Relaxed structures: amorphous Si0.6Al0.4O0.72N0.72 on 4H-SiC

The learned potential PET-MAD made the insulator by melting and quenching. DFT then relaxed each cell, the stacks only partly.

A periodic stack with two interfaces, and hydrogen caps where the channel is cut (Al20C120H24N40O42Si150), relaxed in r2SCAN:
396
Lattice="9.2284 5.328 0 -9.2284 5.328 0 0 0 45.3779" pbc="T T T"
Si -1.529 2.707 0.02
Si 6.149 5.329 0.024
Si 9.155 5.303 -0.004
Si -1.512 7.89 0.021
Si 1.469 7.953 0.007
Si -0.003 5.28 0.072
Si 4.603 7.99 0.299
C -4.669 4.448 0.538
C -6.135 7.088 0.482
C -3.069 1.795 0.647
C 1.569 4.405 0.595
C -1.603 4.471 0.629
C -3.087 7.101 0.639
C 3.05 7.11 0.63
C -1.569 9.71 0.609
C 1.487 9.739 0.607
C -0.022 1.764 0.658
C 4.614 4.452 0.659
C 0.006 7.052 0.718
Si -6.153 7.101 2.445
Si 0.001 1.776 2.512
Si -4.626 4.449 2.511
Si 1.55 4.424 2.496
Si 4.614 4.434 2.518
Si -1.553 4.453 2.507
Si -3.073 7.103 2.508
Si -0.002 7.097 2.55
Si 3.066 7.105 2.547
Si -1.543 9.75 2.503
Si 1.526 9.765 2.491
Si -3.069 1.78 2.553
C -1.538 0.888 3.142
C 1.538 0.888 3.142
C -6.152 3.552 3.142
C -3.076 3.552 3.142
C 0 3.552 3.142
C 3.076 3.552 3.142
C 6.152 3.552 3.142
C -4.614 6.216 3.142
C -1.538 6.216 3.142
C 1.538 6.216 3.142
C 4.614 6.216 3.142
C 0 8.88 3.142
Si -1.538 0.888 5.036
Si 1.538 0.888 5.036
Si -6.152 3.552 5.036
Si -3.076 3.552 5.036
Si 0 3.552 5.036
Si 3.076 3.552 5.036
Si 6.152 3.552 5.036
Si -4.614 6.216 5.036
Si -1.538 6.216 5.036
Si 1.538 6.216 5.036
Si 4.614 6.216 5.036
Si 0 8.88 5.036
C -3.076 1.776 5.666
C 0 1.776 5.666
C 3.076 1.776 5.666
C -7.69 4.44 5.666
C -4.614 4.44 5.666
C -1.538 4.44 5.666
C 1.538 4.44 5.666
C 4.614 4.44 5.666
C 7.69 4.44 5.666
C -3.076 7.104 5.666
C 0 7.104 5.666
C 3.076 7.104 5.666
Si -3.076 1.776 7.554
Si 0 1.776 7.554
Si 3.076 1.776 7.554
Si -7.69 4.44 7.554
Si -4.614 4.44 7.554
Si -1.538 4.44 7.554
Si 1.538 4.44 7.554
Si 4.614 4.44 7.554
Si 7.69 4.44 7.554
Si -3.076 7.104 7.554
Si 0 7.104 7.554
Si 3.076 7.104 7.554
C 0 0 8.178
C -4.614 2.664 8.178
C -1.538 2.664 8.178
C 1.538 2.664 8.178
C 4.614 2.664 8.178
C -6.152 5.328 8.178
C -3.076 5.328 8.178
C 0 5.328 8.178
C 3.076 5.328 8.178
C 6.152 5.328 8.178
C -1.538 7.992 8.178
C 1.538 7.992 8.178
Si 0 0 10.071
Si -4.614 2.664 10.071
Si -1.538 2.664 10.071
Si 1.538 2.664 10.071
Si 4.614 2.664 10.071
Si -6.152 5.328 10.071
Si -3.076 5.328 10.071
Si 0 5.328 10.071
Si 3.076 5.328 10.071
Si 6.152 5.328 10.071
Si -1.538 7.992 10.071
Si 1.538 7.992 10.071
C -3.076 1.776 10.702
C 0 1.776 10.702
C 3.076 1.776 10.702
C -7.69 4.44 10.702
C -4.614 4.44 10.702
C -1.538 4.44 10.702
C 1.538 4.44 10.702
C 4.614 4.44 10.702
C 7.69 4.44 10.702
C -3.076 7.104 10.702
C 0 7.104 10.702
C 3.076 7.104 10.702
H -3.076 1.776 11.772
H 0 1.776 11.772
H 3.076 1.776 11.772
H -7.69 4.44 11.772
H -4.614 4.44 11.772
H -1.538 4.44 11.772
H 1.538 4.44 11.772
H 4.614 4.44 11.772
H 7.69 4.44 11.772
H -3.076 7.104 11.772
H 0 7.104 11.772
H 3.076 7.104 11.772
H -3.076 1.776 15.632
H 0 1.776 15.632
H 3.076 1.776 15.632
H -7.69 4.44 15.632
H -4.614 4.44 15.632
H -1.538 4.44 15.632
H 1.538 4.44 15.632
H 4.614 4.44 15.632
H 7.69 4.44 15.632
H -3.076 7.104 15.632
H 0 7.104 15.632
H 3.076 7.104 15.632
C -3.076 1.776 16.702
C 0 1.776 16.702
C 3.076 1.776 16.702
C -7.69 4.44 16.702
C -4.614 4.44 16.702
C -1.538 4.44 16.702
C 1.538 4.44 16.702
C 4.614 4.44 16.702
C 7.69 4.44 16.702
C -3.076 7.104 16.702
C 0 7.104 16.702
C 3.076 7.104 16.702
Si 0 0 17.333
Si -4.614 2.664 17.333
Si -1.538 2.664 17.333
Si 1.538 2.664 17.333
Si 4.614 2.664 17.333
Si -6.152 5.328 17.333
Si -3.076 5.328 17.333
Si 0 5.328 17.333
Si 3.076 5.328 17.333
Si 6.152 5.328 17.333
Si -1.538 7.992 17.333
Si 1.538 7.992 17.333
C 0 0 19.227
C -4.614 2.664 19.227
C -1.538 2.664 19.227
C 1.538 2.664 19.227
C 4.614 2.664 19.227
C -6.152 5.328 19.227
C -3.076 5.328 19.227
C 0 5.328 19.227
C 3.076 5.328 19.227
C 6.152 5.328 19.227
C -1.538 7.992 19.227
C 1.538 7.992 19.227
Si -3.076 1.776 19.85
Si 0 1.776 19.85
Si 3.076 1.776 19.85
Si -7.69 4.44 19.85
Si -4.614 4.44 19.85
Si -1.538 4.44 19.85
Si 1.538 4.44 19.85
Si 4.614 4.44 19.85
Si 7.69 4.44 19.85
Si -3.076 7.104 19.85
Si 0 7.104 19.85
Si 3.076 7.104 19.85
C -3.076 1.776 21.738
C 0 1.776 21.738
C 3.076 1.776 21.738
C -7.69 4.44 21.738
C -4.614 4.44 21.738
C -1.538 4.44 21.738
C 1.538 4.44 21.738
C 4.614 4.44 21.738
C 7.69 4.44 21.738
C -3.076 7.104 21.738
C 0 7.104 21.738
C 3.076 7.104 21.738
Si -1.538 0.888 22.369
Si 1.538 0.888 22.369
Si -6.152 3.552 22.369
Si -3.076 3.552 22.369
Si 0 3.552 22.369
Si 3.076 3.552 22.369
Si 6.152 3.552 22.369
Si -4.614 6.216 22.369
Si -1.538 6.216 22.369
Si 1.538 6.216 22.369
Si 4.614 6.216 22.369
Si 0 8.88 22.369
C -1.538 0.888 24.262
C 1.538 0.888 24.262
C -6.152 3.552 24.262
C -3.076 3.552 24.262
C 0 3.552 24.262
C 3.076 3.552 24.262
C 6.152 3.552 24.262
C -4.614 6.216 24.262
C -1.538 6.216 24.262
C 1.538 6.216 24.262
C 4.614 6.216 24.262
C 0 8.88 24.262
Si -0.013 1.786 24.881
Si 3.074 1.786 24.888
Si -7.672 4.431 24.892
Si -4.616 4.445 24.889
Si -1.542 4.449 24.907
Si 1.538 4.442 24.869
Si 4.63 4.439 24.91
Si -3.071 7.102 24.904
Si 0.009 7.098 24.889
Si 3.075 7.101 24.895
Si 6.142 7.098 24.906
Si -1.525 9.762 24.858
C 1.556 4.449 26.733
C -1.469 9.752 26.705
C -0.047 1.815 26.763
C 3.064 1.823 26.782
C -7.627 4.432 26.784
C -4.611 4.466 26.763
C -1.547 4.473 26.824
C -3.052 7.121 26.812
C 0.034 7.086 26.761
C 3.076 7.082 26.775
C 6.113 7.091 26.809
C 4.679 4.441 26.859
Si -9.16 5.356 27.315
Si -1.629 2.699 27.42
Si 1.479 2.701 27.372
Si 0.034 5.324 27.396
Si 3.108 5.316 27.377
Si 6.282 5.307 27.39
Si -6.126 5.379 27.369
Si -4.589 7.988 27.442
Si -1.467 7.989 27.385
Si 4.537 8.01 27.45
Si -3.105 5.36 27.458
Si 1.57 7.96 27.483
O 3.016 5.1 29.013
O 6.836 5.196 29
N -9.036 5.386 29.008
N -1.981 2.847 29.141
N 1.294 2.811 29.14
N -4.844 2.891 29.128
O -6.115 5.743 29.094
O -4.557 7.788 29.091
N -1.177 8.06 29.097
N -3.384 5.321 29.221
N 0.212 5.3 29.181
N 1.543 7.773 29.184
Si 1.713 4.435 29.689
Si -0.967 9.663 29.689
Si -3.475 3.653 29.793
Si 0.113 7.05 29.82
Al 1.494 1.007 29.862
Si -4.622 6.344 29.878
Al -0.565 3.47 30.247
Al 7.024 6.531 30.261
Al 2.909 8.178 30.386
O 5.604 6.027 31.008
O -0.855 1.934 31.174
O -6.658 4.356 31.284
N -0.907 9.967 31.309
N -3.495 3.35 31.44
N 1.639 4.312 31.373
N -0.019 7.064 31.459
O -0.916 4.447 31.65
N -4.857 6.41 31.568
N 1.626 1.347 31.724
O 3.39 7.186 31.739
Si 4.985 7.147 31.971
Si 2.052 2.942 32.203
Al -0.204 0.718 32.28
Si -6.27 5.546 32.301
Al 0.365 5.524 32.348
Al -0.866 8.448 32.343
Al -2.305 4.016 32.65
Al -3.573 6.84 32.913
O -2.504 8.249 32.992
O -2.579 5.522 33.386
N 5.57 6.946 33.528
O 2.69 3.071 33.59
N 0.149 8.749 33.848
N -0.728 0.789 34.033
N -6.348 5.566 33.995
O -1.621 3.275 34.136
N 0.379 5.669 34.161
Si -2.172 1.737 34.372
O -4.198 7.385 34.494
Si 0.176 7.293 34.739
Al -5.903 7.243 34.795
Al 4.321 7.002 34.89
Al -2.714 8.252 34.906
Si -0.183 10.046 34.923
O 3.199 5.758 35.033
Al -1.369 5.234 35.068
O -1.432 7.08 35.188
N -5.29 3.336 35.519
Si -6.47 4.633 35.498
O 7.474 4.337 35.559
O 6.25 6.77 35.85
Al 1.706 5.568 35.949
O -2.781 4.845 35.979
O 1.228 7.386 36.004
N 1.105 9.981 36.099
O 2.745 2.677 36.205
O 5.098 3.936 36.489
Si -4.162 4.249 36.451
Al 6.305 5.17 36.594
N -5.38 5.506 36.643
O -0.089 5.359 36.696
Si 3.588 3.607 37.218
Al 0.755 8.607 37.479
N 2.586 4.916 37.553
N -0.97 7.918 37.703
O -3.634 3.525 37.872
Si -0.386 6.361 38.008
O 6.822 5.55 38.206
Si -5.563 6.215 38.158
N 3.919 2.542 38.556
O 4.261 6.689 38.63
Al 5.907 7.13 38.605
N 1.319 7.124 38.709
Si 2.791 6.051 38.75
Al -1.525 9.282 38.774
O -6.807 5.552 38.91
O -4.037 5.912 39.025
O 0.194 9.736 39.099
Al -2.778 4.538 39.171
N -1.12 5.363 39.169
N 0.042 1.769 39.321
O -2.872 8.599 39.59
Si -8.265 5.799 39.658
Si -4.029 7.537 39.656
N -2.594 2.747 39.994
O 2.53 5.885 40.4
Si -0.963 2.291 40.481
Si 1.441 7.116 40.504
Si -0.891 5.217 40.839
N -7.744 5.667 41.346
O 2.073 8.405 41.261
Al -3.616 3.282 41.45
N -0.264 3.666 41.378
N -2.51 4.981 41.355
N 0.048 6.611 41.419
N -4.129 7.299 41.385
N -4.942 4.557 41.535
O -1.394 1.103 41.611
O 4.703 4.673 41.732
Si -6.567 4.494 41.867
Si -3.829 5.737 42.056
O -2.103 9.203 42.109
Si 5.552 3.367 42.235
O 4.811 7.373 42.391
Si 7.58 5.321 42.743
Si 4.693 5.854 42.839
Si 1.206 0.842 42.948
Si -0.052 3.592 43.032
Si 0.039 6.796 43.109
N -6.659 5.231 43.538
N 1.233 2.51 43.564
N 0.068 5.189 43.734
N 9.031 5.371 43.665
O -3.524 5.61 43.711
N 6.172 5.582 43.733
O -1.413 2.92 43.781
O 5.022 2.969 43.755
O 3.383 5.558 43.783
O -1.287 7.513 43.812
O 1.288 7.67 43.774
Si -6.26 5.285 45.205
Si 1.511 2.621 45.297
Si 4.678 2.712 45.319
Si -3.152 5.388 45.283
Si 3.114 5.332 45.373

A periodic stack with two interfaces, and hydrogen caps where the channel is cut (Al20C120H24N40O42Si150), relaxed in r2SCAN:
396
Lattice="9.2284 5.328 0 -9.2284 5.328 0 0 0 46.3051" pbc="T T T"
Si 3.074 5.293 0.039
Si 6.186 5.329 0.033
Si -4.56 7.945 0.038
Si 1.555 7.935 0.006
Si -9.094 5.33 0.053
Si -6.066 5.287 0.092
Si -3.006 5.303 0.052
C -3.025 1.762 0.575
C 0.062 1.772 0.612
C -4.544 4.394 0.624
C -1.495 4.395 0.616
C 1.579 4.383 0.64
C 4.652 4.422 0.6
C -3.008 7.089 0.629
C 0.011 7.073 0.584
C 3.121 7.081 0.596
C -1.482 9.779 0.569
C -6.082 7.054 0.681
C 1.621 9.713 0.689
Si -3.066 1.776 2.487
Si 0.009 1.783 2.493
Si -7.673 4.43 2.54
Si -4.603 4.426 2.517
Si -1.529 4.426 2.499
Si 1.541 4.425 2.509
Si 4.62 4.438 2.51
Si -6.144 7.093 2.534
Si -3.059 7.1 2.51
Si -0.004 7.098 2.488
Si 3.085 7.103 2.497
Si -1.529 9.77 2.495
C -1.538 0.888 3.142
C 1.538 0.888 3.142
C -6.152 3.552 3.142
C -3.076 3.552 3.142
C 0 3.552 3.142
C 3.076 3.552 3.142
C 6.152 3.552 3.142
C -4.614 6.216 3.142
C -1.538 6.216 3.142
C 1.538 6.216 3.142
C 4.614 6.216 3.142
C 0 8.88 3.142
Si -1.538 0.888 5.036
Si 1.538 0.888 5.036
Si -6.152 3.552 5.036
Si -3.076 3.552 5.036
Si 0 3.552 5.036
Si 3.076 3.552 5.036
Si 6.152 3.552 5.036
Si -4.614 6.216 5.036
Si -1.538 6.216 5.036
Si 1.538 6.216 5.036
Si 4.614 6.216 5.036
Si 0 8.88 5.036
C -3.076 1.776 5.666
C 0 1.776 5.666
C 3.076 1.776 5.666
C -7.69 4.44 5.666
C -4.614 4.44 5.666
C -1.538 4.44 5.666
C 1.538 4.44 5.666
C 4.614 4.44 5.666
C 7.69 4.44 5.666
C -3.076 7.104 5.666
C 0 7.104 5.666
C 3.076 7.104 5.666
Si -3.076 1.776 7.554
Si 0 1.776 7.554
Si 3.076 1.776 7.554
Si -7.69 4.44 7.554
Si -4.614 4.44 7.554
Si -1.538 4.44 7.554
Si 1.538 4.44 7.554
Si 4.614 4.44 7.554
Si 7.69 4.44 7.554
Si -3.076 7.104 7.554
Si 0 7.104 7.554
Si 3.076 7.104 7.554
C 0 0 8.178
C -4.614 2.664 8.178
C -1.538 2.664 8.178
C 1.538 2.664 8.178
C 4.614 2.664 8.178
C -6.152 5.328 8.178
C -3.076 5.328 8.178
C 0 5.328 8.178
C 3.076 5.328 8.178
C 6.152 5.328 8.178
C -1.538 7.992 8.178
C 1.538 7.992 8.178
Si 0 0 10.071
Si -4.614 2.664 10.071
Si -1.538 2.664 10.071
Si 1.538 2.664 10.071
Si 4.614 2.664 10.071
Si -6.152 5.328 10.071
Si -3.076 5.328 10.071
Si 0 5.328 10.071
Si 3.076 5.328 10.071
Si 6.152 5.328 10.071
Si -1.538 7.992 10.071
Si 1.538 7.992 10.071
C -3.076 1.776 10.702
C 0 1.776 10.702
C 3.076 1.776 10.702
C -7.69 4.44 10.702
C -4.614 4.44 10.702
C -1.538 4.44 10.702
C 1.538 4.44 10.702
C 4.614 4.44 10.702
C 7.69 4.44 10.702
C -3.076 7.104 10.702
C 0 7.104 10.702
C 3.076 7.104 10.702
H -3.076 1.776 11.772
H 0 1.776 11.772
H 3.076 1.776 11.772
H -7.69 4.44 11.772
H -4.614 4.44 11.772
H -1.538 4.44 11.772
H 1.538 4.44 11.772
H 4.614 4.44 11.772
H 7.69 4.44 11.772
H -3.076 7.104 11.772
H 0 7.104 11.772
H 3.076 7.104 11.772
H -3.076 1.776 15.632
H 0 1.776 15.632
H 3.076 1.776 15.632
H -7.69 4.44 15.632
H -4.614 4.44 15.632
H -1.538 4.44 15.632
H 1.538 4.44 15.632
H 4.614 4.44 15.632
H 7.69 4.44 15.632
H -3.076 7.104 15.632
H 0 7.104 15.632
H 3.076 7.104 15.632
C -3.076 1.776 16.702
C 0 1.776 16.702
C 3.076 1.776 16.702
C -7.69 4.44 16.702
C -4.614 4.44 16.702
C -1.538 4.44 16.702
C 1.538 4.44 16.702
C 4.614 4.44 16.702
C 7.69 4.44 16.702
C -3.076 7.104 16.702
C 0 7.104 16.702
C 3.076 7.104 16.702
Si 0 0 17.333
Si -4.614 2.664 17.333
Si -1.538 2.664 17.333
Si 1.538 2.664 17.333
Si 4.614 2.664 17.333
Si -6.152 5.328 17.333
Si -3.076 5.328 17.333
Si 0 5.328 17.333
Si 3.076 5.328 17.333
Si 6.152 5.328 17.333
Si -1.538 7.992 17.333
Si 1.538 7.992 17.333
C 0 0 19.227
C -4.614 2.664 19.227
C -1.538 2.664 19.227
C 1.538 2.664 19.227
C 4.614 2.664 19.227
C -6.152 5.328 19.227
C -3.076 5.328 19.227
C 0 5.328 19.227
C 3.076 5.328 19.227
C 6.152 5.328 19.227
C -1.538 7.992 19.227
C 1.538 7.992 19.227
Si -3.076 1.776 19.85
Si 0 1.776 19.85
Si 3.076 1.776 19.85
Si -7.69 4.44 19.85
Si -4.614 4.44 19.85
Si -1.538 4.44 19.85
Si 1.538 4.44 19.85
Si 4.614 4.44 19.85
Si 7.69 4.44 19.85
Si -3.076 7.104 19.85
Si 0 7.104 19.85
Si 3.076 7.104 19.85
C -3.076 1.776 21.738
C 0 1.776 21.738
C 3.076 1.776 21.738
C -7.69 4.44 21.738
C -4.614 4.44 21.738
C -1.538 4.44 21.738
C 1.538 4.44 21.738
C 4.614 4.44 21.738
C 7.69 4.44 21.738
C -3.076 7.104 21.738
C 0 7.104 21.738
C 3.076 7.104 21.738
Si -1.538 0.888 22.369
Si 1.538 0.888 22.369
Si -6.152 3.552 22.369
Si -3.076 3.552 22.369
Si 0 3.552 22.369
Si 3.076 3.552 22.369
Si 6.152 3.552 22.369
Si -4.614 6.216 22.369
Si -1.538 6.216 22.369
Si 1.538 6.216 22.369
Si 4.614 6.216 22.369
Si 0 8.88 22.369
C -1.538 0.888 24.262
C 1.538 0.888 24.262
C -6.152 3.552 24.262
C -3.076 3.552 24.262
C 0 3.552 24.262
C 3.076 3.552 24.262
C 6.152 3.552 24.262
C -4.614 6.216 24.262
C -1.538 6.216 24.262
C 1.538 6.216 24.262
C 4.614 6.216 24.262
C 0 8.88 24.262
Si -3.083 1.786 24.925
Si -0.014 1.778 24.919
Si 3.058 1.787 24.866
Si -4.615 4.445 24.895
Si -1.543 4.439 24.901
Si 1.54 4.439 24.898
Si 7.684 4.444 24.884
Si 4.602 4.451 24.914
Si -3.088 7.101 24.878
Si -0.019 7.105 24.859
Si 3.078 7.103 24.888
Si 1.529 9.772 24.854
C 2.988 1.822 26.714
C -0.082 7.129 26.733
C 1.486 9.789 26.721
C -4.647 4.477 26.796
C -1.569 4.46 26.799
C 1.505 4.467 26.788
C 4.566 4.481 26.84
C 7.643 4.464 26.791
C -3.148 7.121 26.757
C 3.041 7.127 26.773
C -3.127 1.823 26.864
C -0.072 1.788 26.864
Si -6.214 5.38 27.325
Si -0.033 5.364 27.342
Si -1.636 8.001 27.347
Si 1.47 8.015 27.287
Si -4.686 2.719 27.426
Si 4.51 2.678 27.372
Si 9.194 5.324 27.385
Si -3.098 5.362 27.441
Si 1.46 2.704 27.458
Si 3.026 5.369 27.501
Si 6.099 5.37 27.452
Si -1.59 2.718 27.551
N -6.443 5.488 29.003
O 0.155 5.518 28.999
N 1.372 8 28.992
O -1.904 8.1 29.037
O -4.71 2.842 29.099
O 6.243 5.331 29.088
N -4.874 7.818 29.058
O -0.048 10.366 29.123
N 1.489 2.657 29.212
N -2.975 5.464 29.169
N 2.834 5.579 29.227
N -1.532 2.953 29.281
Si 2.903 1.751 29.618
Si 1.377 6.434 29.613
Al 7.577 4.434 29.735
Al 1.623 9.645 29.671
Al -3.358 7.153 29.814
Si -2.375 4.217 30.138
Al 0.075 3.212 30.27
Si -4.91 3.047 30.673
Al 3.526 5.395 30.898
O -6.523 3.799 31.136
O -1.058 4.571 31.083
O -6.179 6.852 31.216
N 1.288 6.638 31.316
N -3.611 3.853 31.377
O -1.614 9.449 31.403
N 3.91 7.042 31.64
N -3.637 7.633 31.597
Si 2.411 7.734 32.046
Si 3.962 2.559 32.099
O 0.432 3.003 32.147
N 3.232 4.106 32.082
Si -2.282 8.296 32.315
O -1.158 7.142 32.579
Si 0.352 6.729 32.734
Al -0.824 4.16 32.794
Al 1.734 3.817 33.127
Si -3.6 4.033 33.132
O 0.481 5.239 33.384
N 1.396 7.956 33.447
O -2.245 4.76 33.515
O -0.187 10.267 33.536
N 3.529 2.083 33.681
O -4.915 4.816 33.669
O -2.559 8.905 33.803
O -3.563 2.642 34.013
Si 0.847 9.296 34.415
Si 7.727 4.629 34.451
Si -5.822 5.88 34.48
O -1.051 2.695 34.841
N 1.575 3.537 35.06
N -7.197 4.952 35.079
Si -2.563 2.098 35.171
Si 3.266 2.968 35.179
N 6.753 5.76 35.15
O -0.489 8.998 35.495
N 3.875 4.495 35.576
Si 0.187 2.962 35.914
N -5.844 6.783 35.988
Al 5.532 4.781 36.143
Al 2.236 4.974 36.412
Si -7.25 5.956 36.521
O 0.627 1.544 36.624
O 0.946 6.14 36.642
O -3.138 2.465 36.685
O -0.463 4.016 36.958
N -1.711 6.629 37.313
Al -1.337 8.442 37.294
N 6.358 4.149 37.553
Si -0.346 5.646 37.552
O -6.88 5.189 37.88
N 2.426 4.262 38.046
N -4.114 4.588 38.12
Si -3.546 3.038 38.15
Al -3.128 6.288 38.399
O -0.095 8.806 38.397
O -4.892 7.01 38.48
Si -5.509 5.435 38.718
Al 3.505 3.189 39.111
Si 1.225 4.25 39.246
Al 6.176 4.959 39.195
N -0.09 5.293 39.289
N 5.851 7.263 39.418
O 4.732 4.179 39.988
Si -0.3 9.187 39.967
N 1.879 3.012 40.149
O 7.55 4.693 40.13
N -2.815 6.241 40.186
O -8.354 4.961 40.288
N -5.671 5.365 40.363
Si -1.213 6.296 40.886
N -0.25 7.759 40.961
Si -3.356 2.507 41.083
Si -4.089 5.548 41.204
Si -7.101 5.073 41.292
N -3.851 3.926 41.716
Si 1.583 2.711 41.807
Al 4.67 4.192 41.792
O -7.171 6.479 42.228
N -2.666 1.649 42.316
N -0.024 2.86 42.286
Al 1.059 7.607 42.281
N -1.431 5.706 42.448
O 1.565 5.964 42.443
N 2.071 9.132 42.372
N 2.981 3.559 42.521
O 6.165 3.608 42.462
N 4.267 5.846 42.511
N -4.402 6.267 42.712
O 8.223 5.338 43.002
Si -1.077 1.713 43.081
Si 2.805 5.218 43.139
Al -0.708 4.288 43.437
Si 5.332 6.691 43.516
Al -2.69 6.764 43.51
Si 7.152 4.245 43.588
Al -4.347 4.44 43.64
Al -5.834 7.279 43.663
Al -7.499 4.349 44.062
N -4.428 2.682 44.462
N -1.35 2.685 44.468
O 6.149 5.41 44.549
N -1.719 8.166 44.478
O 1.955 2.416 44.681
O -5.962 5.161 44.668
O 0.084 5.169 44.701
O -3.048 5.31 44.685
O 2.978 5.316 44.727
O -4.538 7.839 44.731
O 1.501 8.049 44.678
O -8.718 5.325 44.798
Si -4.556 2.631 46.213
Si -1.451 2.638 46.177
Si -1.505 8.006 46.206
Si 1.645 2.594 46.255
Si 0.051 5.268 46.296
